Relaxed surfaces of HgGa2S4 (I-4)

Miller indices refer to the conventional cell with roughly a = 5.5 Å, c = 10.2 Å. A slab's termination, or an adsorbate's site, needn't be the most stable one. Unless it was free, the lattice is the bulk crystal's, which may come from another functional.

A (102) slab (12 Ga, 6 Hg and 24 S atoms), relaxed in r2SCAN+rVV10 with the first 14 atoms held:
42
Lattice="5.5427 0 0 0 15.0624 0 0 0 23.8741" pbc="T T F"
S 1.51 2.971 10.823
Ga 2.771 4.864 10.993
Ga 2.771 8.63 10.993
S 1.261 10.343 10.969
Hg 2.771 12.395 10.993
S 1.277 14.46 11.007
S 1.494 6.745 11.175
S 4.281 8.463 12.699
S 4.033 0.772 12.845
Hg 0 2.825 12.87
S 4.049 4.889 12.883
Ga 0 10.356 12.87
Ga 0 14.121 12.87
S 4.265 12.237 13.052
S 1.809 10.849 6.573
S 1.345 7.266 6.782
S 0.931 3.264 7.021
S 1.403 14.415 7.264
Ga 2.414 8.964 7.57
Ga 2.581 12.577 7.622
Hg 2.663 1.902 7.817
Hg 0.272 6.712 8.868
S 4.37 12.446 8.952
Ga 0.043 3.178 9.059
S 4.054 4.881 9.103
S 4.003 8.953 9.136
Ga 0.04 14.405 9.082
S 4.333 1.219 9.384
S 1.338 6.224 14.58
S 1.382 13.953 14.643
Ga 2.808 4.369 14.74
Hg 2.688 8.31 14.657
Ga 2.749 0.691 14.778
S 1.324 10.448 14.775
S 1.446 2.619 14.935
Ga 5.216 6.208 15.997
Ga 5.321 10.104 16.329
S 4.009 0.861 16.605
S 4.082 4.48 16.595
S 4.337 8.127 16.77
Hg 4.52 13.672 16.791
S 4.437 11.486 17.685

A (102) slab (18 Ga, 9 Hg and 36 S atoms), relaxed in r2SCAN+rVV10 with the first 21 atoms held:
63
Lattice="5.5427 0 0 0 15.0624 0 0 0 29.5029" pbc="T T F"
S 4.281 8.463 12.699
S 4.033 0.772 12.845
Hg 0 2.825 12.87
S 4.049 4.889 12.883
Ga 0 10.356 12.87
Ga 0 14.121 12.87
S 4.265 12.237 13.052
S 1.51 13.954 14.575
Ga 2.771 0.785 14.746
Ga 2.771 4.551 14.746
S 1.261 6.264 14.722
Hg 2.771 8.316 14.746
S 1.277 10.38 14.759
S 1.494 2.666 14.928
S 4.281 4.384 16.451
S 4.049 0.81 16.636
Ga 0 6.277 16.622
Ga 0 10.042 16.622
S 4.033 11.755 16.598
Hg 0 13.808 16.622
S 4.265 8.158 16.804
S 1.779 10.829 6.57
S 1.353 7.235 6.741
S 0.914 3.23 7.018
S 1.388 14.399 7.271
Ga 2.403 8.938 7.546
Ga 2.552 12.549 7.629
Hg 2.643 1.883 7.846
Hg 0.244 6.713 8.816
S 4.34 12.426 8.958
Ga 0.026 3.185 9.057
S 4.03 4.876 9.083
S 3.993 8.93 9.109
Ga 0.001 14.381 9.064
S 4.327 1.211 9.404
S 1.499 3.015 10.816
Ga 2.775 4.907 10.992
Ga 2.777 8.583 10.979
S 1.262 10.324 10.962
Hg 2.763 12.374 11.043
S 1.263 14.423 10.985
S 1.439 6.744 11.137
S 1.524 9.904 18.347
S 1.18 2.135 18.384
Hg 2.749 4.086 18.492
S 1.279 6.249 18.514
Ga 2.753 11.838 18.454
Ga 2.797 0.526 18.566
S 1.472 13.662 18.717
S 4.097 7.648 20.194
S 4.162 0.332 20.319
Hg 5.419 9.756 20.27
Ga 5.528 2.134 20.391
Ga 0.012 5.793 20.355
S 4.071 11.887 20.395
S 4.199 4.034 20.56
Ga 2.421 7.632 21.6
Ga 2.51 11.531 21.927
S 1.3 2.294 22.176
S 1.291 5.902 22.21
Hg 1.69 0.024 22.414
S 1.545 9.547 22.379
S 1.585 12.896 23.282
